Relaxed surfaces of Y3Zn4Si4 (Immm)

Miller indices refer to the conventional cell with roughly a = 14.3 Å, b = 6.8 Å, c = 4.2 Å. A slab's termination, or an adsorbate's site, needn't be the most stable one. Unless it was free, the lattice is the bulk crystal's, which may come from another functional.

A (121) slab (16 Si, 12 Y and 16 Zn atoms), relaxed in r2SCAN with the first 22 atoms held:
44
Lattice="8.141 0 0 -3.2616 9.4854 0 0 0 24.4648" pbc="T T F"
Zn 0.468 6.679 10.216
Si 0.834 9.189 10.401
Si 0.031 0.942 10.585
Y -0.542 3.899 10.62
Zn 5.819 1.515 10.866
Y 3.494 7.82 10.949
Zn 4.431 4.64 11.033
Y 2.651 2.256 11.278
Si 2.078 5.212 11.314
Si -1.986 6.452 11.497
Zn -1.621 8.961 11.682
Zn 4.784 0.271 12.782
Si 5.15 2.781 12.967
Si 1.086 4.02 13.151
Y 0.512 6.976 13.187
Zn -1.268 4.592 13.432
Y -0.331 1.412 13.516
Zn 5.485 7.718 13.599
Y 3.705 5.334 13.844
Si 3.132 8.29 13.88
Si 2.33 0.044 14.064
Zn 2.695 2.553 14.249
Zn -0.633 3.575 7.68
Zn 1.298 7.878 7.91
Si -0.306 5.944 7.953
Si 3.723 7.361 7.99
Y 6.522 0.712 8.135
Zn 5.385 5.588 8.126
Zn 3.506 1.278 8.348
Y 2.387 4.721 8.44
Si 1.048 1.953 8.583
Si 5.049 3.223 8.84
Y -1.722 8.456 8.777
Si -1.886 6.009 15.624
Y 4.885 0.776 15.688
Si 2.115 7.28 15.882
Y 0.776 4.512 16.024
Zn -0.343 7.954 16.117
Zn 5.919 3.645 16.338
Y 4.782 8.521 16.33
Si -0.56 1.872 16.474
Si 3.469 3.288 16.512
Zn 1.865 1.354 16.555
Zn 3.797 5.657 16.784

A (110) slab (8 Si, 6 Y and 8 Zn atoms), relaxed in r2SCAN with the first 8 atoms held:
22
Lattice="4.1434 0 0 2.0717 7.873 0 0 0 26.32" pbc="T T F"
Y 4.143 1.214 11.634
Zn 2.072 5.811 11.792
Si 2.072 3.378 11.943
Si 4.143 7.048 12.595
Zn 2.072 1.714 13.725
Y 4.143 4.297 13.893
Zn 2.072 6.881 14.06
Si 4.143 1.546 15.19
Zn 4.143 7.191 7.437
Zn 2.072 4.077 7.708
Y 4.143 1.545 7.869
Si 2.072 6.508 8.987
Si 2.072 2.32 9.767
Y 4.143 4.518 10.023
Zn 4.143 7.677 9.965
Si 2.072 5.27 15.906
Zn 2.072 2.804 16.028
Y 4.143 7.462 16.397
Y 4.143 4.031 17.944
Si 2.072 6.173 18.1
Zn 4.143 0.801 18.244
Si 2.072 2.003 18.375

A (310) slab (24 Si, 18 Y and 24 Zn atoms), relaxed in r2SCAN:
66
Lattice="8.2869 0 0 2.0717 12.3371 0 0 0 26.9299" pbc="T T F"
Y 2.069 3.977 7.758
Y 2.065 7.891 8.181
Y 6.223 7.879 8.158
Zn 0.664 1.227 8.281
Zn 3.472 1.233 8.279
Zn 8.28 9.943 8.583
Si 4.158 5.78 8.662
Si 8.27 5.791 8.671
Zn 4.153 9.836 8.798
Si 2.107 11.241 8.941
Si 6.183 11.263 8.959
Zn 4.262 3.384 9.496
Zn 8.164 3.385 9.492
Si 4.136 7.704 10.206
Si 8.295 7.746 10.198
Zn 8.293 12.006 10.225
Zn 4.14 11.939 10.319
Si 6.215 2.356 10.381
Si 2.07 2.458 10.388
Y 6.217 5.526 10.906
Y 2.07 5.534 10.975
Y 2.067 9.528 11.478
Y 6.221 9.525 11.474
Y 4.151 1.093 11.974
Y 8.28 1.104 11.983
Zn 4.165 7.09 12.571
Zn 8.266 7.096 12.567
Si 4.142 11.358 12.732
Si 8.289 11.36 12.713
Zn 2.077 3.106 12.882
Zn 6.21 3.089 12.869
Si 8.28 4.553 13.035
Si 4.15 4.571 13.057
Si 2.065 7.767 13.873
Si 6.222 7.784 13.895
Zn 4.138 9.231 14.048
Zn 8.292 9.248 14.061
Si 2.073 0.979 14.198
Si 6.213 0.977 14.217
Zn 2.05 5.247 14.359
Zn 6.236 5.241 14.363
Y 6.222 11.233 14.947
Y 2.064 11.244 14.956
Y 4.149 2.809 15.452
Y 8.281 2.812 15.456
Y 4.146 6.803 15.955
Y 8.285 6.811 16.024
Si 4.145 9.879 16.542
Si 8.287 9.981 16.549
Zn 2.075 0.398 16.611
Zn 6.209 0.331 16.704
Si 2.079 4.633 16.724
Si 6.207 4.591 16.732
Zn 1.953 8.953 17.434
Zn 6.338 8.952 17.438
Si 4.108 1.096 17.989
Si 8.319 1.074 17.97
Zn 2.062 2.501 18.132
Zn 6.222 2.394 18.346
Si 6.232 6.546 18.259
Si 2.057 6.557 18.268
Zn 5.551 11.11 18.649
Y 4.15 4.446 18.749
Zn 2.743 11.104 18.651
Y 8.279 4.458 18.772
Y 4.146 8.36 19.172

A (011) slab (24 Si, 18 Y and 24 Zn atoms), relaxed in r2SCAN:
66
Lattice="8.141 0 0 -0.4911 13.8054 0 0 0 25.8791" pbc="T T F"
Si 0.408 9.547 7.748
Y 6.205 11.281 7.715
Zn 1.097 11.95 7.787
Si 3.512 12.388 7.751
Si 7.513 13.779 8.28
Zn 5.565 0.395 8.375
Si 4.021 7.162 8.381
Zn 1.551 7.394 8.465
Zn 5.405 5.177 8.776
Y 2.51 0.718 9.342
Y 3.163 9.804 9.304
Y 7.428 2.669 9.404
Y 6.585 7.979 9.359
Zn 4.407 3.068 9.592
Zn 0.338 5.51 9.733
Zn 0.127 10.507 9.957
Zn 4.166 12.456 10.154
Si 2.008 3.633 10.303
Si 5.838 10.647 10.534
Si 5.114 0.94 11.039
Y 3.477 6.27 11.141
Si 6.139 4.779 11.179
Si 0.806 7.632 11.218
Si 1.806 11.735 11.247
Y 7.231 13.227 11.236
Si 1.055 1.949 11.779
Si 4.921 8.815 11.803
Zn 2.765 0.202 12.245
Zn 2.496 9.274 12.208
Zn 6.762 2.446 12.261
Zn 6.681 7.044 12.271
Y 3.683 2.952 12.915
Y 7.565 9.872 12.877
Y 0.535 4.66 12.964
Y 4.303 11.545 13.002
Zn 5.677 0.568 13.608
Zn 5.597 5.165 13.618
Zn 1.452 7.41 13.634
Zn 1.23 12.143 13.672
Si 3.163 5.662 14.1
Si 6.946 12.602 14.077
Y 4.637 8.19 14.644
Si 1.921 9.682 14.632
Y 0.74 1.342 14.738
Si 6.22 2.833 14.7
Si 2.921 13.785 14.661
Si 7.245 6.672 14.84
Si 6.03 10.77 15.346
Si 2.21 3.978 15.576
Zn 7.701 8.961 15.725
Zn 3.6 10.91 15.922
Zn 3.88 2.102 16.146
Zn 7.951 4.543 16.287
Y 4.931 4.942 16.475
Y 1.707 6.894 16.537
Y 5.282 13.438 16.521
Y 0.564 11.613 16.575
Zn 6.953 2.435 17.103
Zn 2.667 0.218 17.414
Si 0.197 0.449 17.499
Zn 6.793 7.216 17.504
Si 4.354 7.637 17.599
Si 0.214 9.029 18.128
Zn 2.629 9.467 18.092
Si 3.318 11.87 18.131
Y 5.663 10.136 18.164
